Relaxed point defects in SiS2 (P21/c)

Each is one defect in a periodic cell, named by the atoms that it adds and removes. Nearby atoms may have rearranged, and its site needn't be the most stable one. Unless it was free, the lattice is the bulk crystal's, which may come from another functional.

Te in place of one Si atom (S32Si15Te, charge +2), loosely relaxed in r2SCAN+rVV10:
48
Lattice="4.807 -7.8154 5.6702 4.807 7.8154 5.6702 -2.7689 0 11.3541" pbc="T T T"
S 1.074 1.181 3.113
Si 4.174 -1.027 5.034
S 3.236 -2.805 5.726
S 3.352 0.838 5.681
S 3.068 4.926 5.726
S -0.036 -0.821 5.782
Si 5.341 1.06 6.402
Si 3.503 -2.863 7.842
Si 3.444 4.99 7.846
S 2.753 -4.801 8.408
S -0.52 1.15 8.536
S 5.679 1.168 8.506
S 2.68 3.108 8.493
S 5.46 4.823 8.53
S 5.481 -3.037 8.648
S 2.501 -1.126 8.567
Si 4.691 2.928 9.186
Si 4.682 -4.9 9.272
Si 2.862 -1.023 10.672
Si 2.798 6.802 10.658
S 2.035 0.882 11.241
S 4.999 2.898 11.317
S 1.877 4.963 11.296
S 4.932 -5.003 11.39
S 1.924 -2.781 11.412
S 4.841 -0.738 11.423
S 8.749 0.513 11.379
Si 4.017 1.141 12.001
Si 3.949 -6.765 12.077
Te -1.382 0.925 12.122
Si 1.866 4.974 13.381
Si 2.137 -2.784 13.532
S 1.353 -4.689 14.123
S 4.311 1.207 14.137
S 1.252 3.06 14.079
S 7.309 -1.04 14.215
S 4.142 -2.974 14.266
S 1.14 -1.049 14.255
S 3.927 4.891 14.377
Si 3.349 -4.867 14.825
Si 3.19 2.788 14.933
S 3.626 5.971 16.125
Si 1.475 6.41 16.161
S 3.634 -4.674 16.97
S 6.762 0.82 17.021
S 3.51 2.833 17.013
S 3.409 -0.787 17.093
S 5.7 -1.146 19.809

Te in place of one Si atom (S32Si15Te), relaxed in r2SCAN+rVV10:
48
Lattice="4.807 -7.8154 5.6702 4.807 7.8154 5.6702 -2.7689 0 11.3541" pbc="T T T"
S 1.329 1.357 3.188
Si 4.171 -1.068 5.031
S 3.379 0.823 5.637
S 3.218 4.844 5.631
S 3.257 -2.827 5.816
S 0.112 -0.743 5.816
Te 4.785 -6.622 6.686
Si 3.583 4.914 7.736
Si 3.609 -2.84 7.927
S 5.63 1.033 8.398
S 2.709 3.083 8.412
S 5.559 4.643 8.499
S 2.952 -4.79 8.552
S 2.481 -1.174 8.604
S -0.628 1.094 8.571
S 5.581 -2.925 8.725
Si 4.697 2.793 9.137
Si 4.94 -4.848 9.451
Si 8.824 -1.159 10.49
Si 2.99 6.79 10.622
Si 2.754 -1.087 10.72
S 7.696 0.572 10.725
S 2.007 0.823 11.309
S 4.999 2.743 11.251
S 2.065 4.983 11.255
S 1.724 -2.8 11.444
S 4.756 -0.917 11.414
S 4.921 -4.853 11.575
S -1.7 -0.814 11.561
Si 4.023 1.002 11.994
Si 4.02 -6.712 12.105
Si 2.316 4.887 13.381
Si 2.019 -2.855 13.558
S 1.475 3.021 13.964
S 1.216 -4.753 14.13
S 7.565 -1.052 14.141
S 4.395 1.042 14.098
S 4.27 4.676 14.214
S 4 -3.066 14.329
S 1.038 -1.116 14.282
Si 3.424 2.799 14.795
Si 3.188 -4.961 14.912
S 6.899 0.821 16.889
S 3.621 2.775 16.919
S 3.496 -4.935 17.016
S 3.421 -0.842 17.028
Si 2.623 1.041 17.644
S 6.078 -1.223 19.718

Te in place of one Si atom (S32Si15Te, charge -2), relaxed in r2SCAN+rVV10:
48
Lattice="4.807 -7.8154 5.6702 4.807 7.8154 5.6702 -2.7689 0 11.3541" pbc="T T T"
S 0.767 1.186 2.542
Si 4.212 -1.076 5.042
S 0.253 -0.743 5.718
S 3.436 0.819 5.653
S 2.635 4.895 5.712
S 3.155 -2.769 5.756
Te 4.886 -6.017 5.94
Si -0.656 1.085 6.347
Si 3.967 5.064 7.524
Si 3.419 -2.827 7.873
S 3.027 3.127 8.207
S -0.242 1.265 8.43
S 5.428 -3.044 8.521
S 5.801 1.037 8.474
S 2.603 -4.663 8.567
S 2.421 -1.075 8.569
S 5.756 4.647 8.859
Si 4.659 -4.963 9.114
Si 4.831 2.813 9.211
Si 3.086 6.734 10.635
Si 8.534 -1.25 10.734
Si 2.643 -1.048 10.69
S 5.009 -4.982 11.213
S 4.657 -0.858 11.325
S 7.524 0.511 11.253
S 1.888 0.839 11.34
S 1.633 -2.765 11.438
S 4.91 2.729 11.351
S 2.13 5.022 11.438
Si 3.907 1.007 12.022
Si 2.209 -2.798 13.5
Si 2.244 5.007 13.567
S 4.3 -2.841 13.844
S 4.246 1.036 14.146
S 7.586 -1.194 14.235
S 1.375 3.134 14.154
S 1.662 -4.701 14.268
S 1.173 -1.104 14.284
S 4.226 4.682 14.313
Si 3.783 -4.67 14.823
Si 3.35 2.822 14.882
S 4.249 -4.446 16.799
S 6.975 0.748 16.979
S 3.648 2.739 16.997
S 3.438 -0.892 17.118
S 2.664 6.153 17.587
Si 2.663 1.008 17.74
S 6.08 -1.07 19.946

Te in place of one Si atom (S32Si15Te, charge -4), loosely relaxed in r2SCAN+rVV10:
48
Lattice="4.807 -7.8154 5.6702 4.807 7.8154 5.6702 -2.7689 0 11.3541" pbc="T T T"
S 1.071 1.192 3.164
Si 4.151 -1.053 4.987
S 3.408 0.856 5.619
S 2.678 4.89 5.69
S 3.226 -2.8 5.763
S 0.193 -0.673 5.935
Si 3.985 5.089 7.509
Si 3.546 -2.901 7.89
S 3.019 3.149 8.215
S 5.76 1.023 8.445
S 2.525 -1.123 8.541
S 2.757 -4.738 8.556
S 5.51 -3.046 8.627
S -0.477 1.227 8.559
S 5.735 4.655 8.884
Si 4.826 2.809 9.201
Si 4.813 -5.01 9.325
Si 3.139 6.783 10.633
Si 8.576 -1.238 10.688
Si 2.698 -1.063 10.663
S 7.61 0.545 11.038
S 1.965 0.848 11.269
S 4.971 2.675 11.34
S 2.204 5.01 11.339
S 1.594 -2.708 11.371
S 4.686 -0.941 11.402
S 4.747 -4.786 11.473
Si 3.956 0.958 12.015
Si 4.033 -6.643 12.159
Si 1.988 -2.858 13.48
Si 2.289 4.947 13.469
S 1.297 -4.743 13.962
S 4.263 0.996 14.138
S 1.422 3.077 14.065
S 3.933 -2.936 14.24
S 7.675 -1.116 14.213
S 1.001 -1.094 14.252
S 4.266 4.634 14.254
Si 3.37 2.798 14.856
Si 3.312 -4.867 15.164
S 6.927 0.745 16.929
S 4.485 -4.524 16.951
S 3.648 2.731 16.969
Te 2.357 -5.99 17.148
S 3.391 -0.871 17.057
S 2.688 6.163 17.588
Si 2.625 1.012 17.715
S 6.121 -1.157 19.881

Te in place of one Si atom (S32Si15Te, charge -3, atomic moments summing to 0.6 μB), relaxed in r2SCAN+rVV10:
48
Lattice="4.807 -7.8154 5.6702 4.807 7.8154 5.6702 -2.7689 0 11.3541" pbc="T T T"
S 0.995 1.167 2.911
Si 4.185 -1.065 5.039
S 3.421 0.835 5.661
S 2.647 4.82 5.723
Te 4.869 -6.089 5.825
S 3.207 -2.794 5.777
S 0.205 -0.738 5.855
Si 3.974 5.045 7.531
Si 3.487 -2.881 7.902
S 3.037 3.115 8.257
S 2.46 -1.106 8.546
S 5.814 1.028 8.466
S -0.39 1.259 8.507
S 2.693 -4.718 8.58
S 5.47 -3.058 8.599
S 5.773 4.639 8.871
Si 4.766 -5.031 9.215
Si 4.86 2.803 9.226
Si 8.52 -1.305 10.723
Si 2.651 -1.039 10.663
Si 3.095 6.726 10.652
S 7.488 0.434 11.185
S 4.658 -0.889 11.334
S 1.927 0.869 11.303
S 4.859 -4.901 11.359
S 1.589 -2.709 11.419
S 4.967 2.702 11.364
S 2.139 4.985 11.411
Si 3.937 0.988 12.019
Si 4.082 -6.705 12.086
Si 2.148 -2.753 13.487
Si 2.254 4.964 13.539
S 4.213 -2.833 13.921
S 4.26 1.01 14.144
S 1.393 3.092 14.135
S 7.632 -1.183 14.242
S 1.538 -4.617 14.278
S 1.128 -1.048 14.284
S 4.24 4.652 14.288
Si 3.622 -4.672 14.906
Si 3.363 2.8 14.873
S 4.171 -4.434 16.858
S 6.934 0.718 16.966
S 3.651 2.73 16.987
S 3.42 -0.883 17.102
S 2.65 6.126 17.591
Si 2.648 1.008 17.739
S 6.081 -1.132 19.93

Te in place of one Si atom (S32Si15Te, charge -1, atomic moments summing to 0.6 μB), relaxed in r2SCAN+rVV10:
48
Lattice="4.807 -7.8154 5.6702 4.807 7.8154 5.6702 -2.7689 0 11.3541" pbc="T T T"
S 0.756 1.211 2.691
Si 4.196 -1.067 5.026
Si 4.068 6.622 5.053
S 3.419 0.832 5.624
S 0.173 -0.738 5.705
S 3.161 -2.776 5.757
S 3.21 4.775 5.753
Te 4.851 -6.051 6.08
Si 3.554 4.891 7.834
Si 3.415 -2.808 7.881
S 5.726 1.064 8.428
S 5.423 -3.024 8.549
S -0.327 1.213 8.453
S 2.738 3.032 8.524
S 5.561 4.661 8.548
S 2.602 -4.653 8.571
S 2.42 -1.066 8.579
Si 4.639 -4.906 9.202
Si 4.746 2.798 9.183
Si 2.698 -1.065 10.697
Si 2.982 6.771 10.686
S 7.584 0.39 11.234
S 4.997 -4.93 11.293
S 4.725 -0.898 11.319
S 5.021 2.735 11.297
S 1.693 -2.786 11.442
S -1.589 -0.904 11.435
S 1.983 0.835 11.35
S 2.051 5.016 11.396
Si 4.114 -6.71 12.035
Si 4.011 0.996 11.991
Si 2.197 -2.804 13.518
Si 2.193 4.942 13.528
S 4.273 -2.861 13.967
S 4.357 1.044 14.104
S 1.404 3.023 14.085
S 7.467 -1.131 14.247
S 1.608 -4.702 14.286
S 1.141 -1.111 14.272
S 4.186 4.696 14.26
Si 3.386 2.802 14.823
Si 3.712 -4.726 14.853
S 4.229 -4.614 16.844
S 3.669 2.745 16.941
S 6.925 0.808 16.998
S 3.43 -0.877 17.08
Si 2.659 1.028 17.674
S 5.908 -1.226 19.911

Te in place of one Si atom (S32Si15Te, charge +1, atomic moments summing to 0.6 μB), relaxed in r2SCAN+rVV10:
48
Lattice="4.807 -7.8154 5.6702 4.807 7.8154 5.6702 -2.7689 0 11.3541" pbc="T T T"
S 1.002 1.157 3.112
Si 4.165 -1.039 5.027
S 3.225 -2.818 5.72
S 3.355 0.83 5.667
S 3.078 5.001 5.743
S -0.021 -0.808 5.827
Si 5.354 1.057 6.37
Si 3.504 -2.868 7.836
Si 3.473 4.983 7.846
S 2.73 -4.781 8.429
S 2.509 -1.125 8.547
S 5.679 1.138 8.48
S -0.519 1.184 8.543
S 2.687 3.101 8.479
S 5.481 4.772 8.546
S 5.484 -3.055 8.628
Si 4.69 2.888 9.181
Si 4.674 -4.913 9.272
Si 2.844 -1.04 10.652
Si 2.817 6.789 10.691
S -1.2 -1.615 10.843
S 2.025 0.855 11.24
S 8.686 0.662 11.319
S 4.999 2.842 11.306
S 1.867 4.988 11.325
S 4.922 -4.978 11.392
S 1.896 -2.79 11.39
S 4.83 -0.778 11.387
Si 4.013 1.093 12.005
Si 3.957 -6.746 12.09
Te -1.436 0.907 12.081
Si 2.023 4.929 13.433
Si 2.126 -2.778 13.506
S 1.359 -4.675 14.122
S 4.278 1.11 14.129
S 1.268 3.036 14.078
S 4.137 -2.941 14.223
S 1.114 -1.059 14.25
S 7.366 -1.043 14.241
S 4.04 4.719 14.228
Si 3.359 -4.827 14.836
Si 3.239 2.799 14.866
Si 1.542 6.501 16.237
S 3.652 -4.629 16.953
S 6.782 0.829 17.015
S 3.523 2.813 16.971
S 3.399 -0.812 17.086
S 5.821 -1.184 19.846
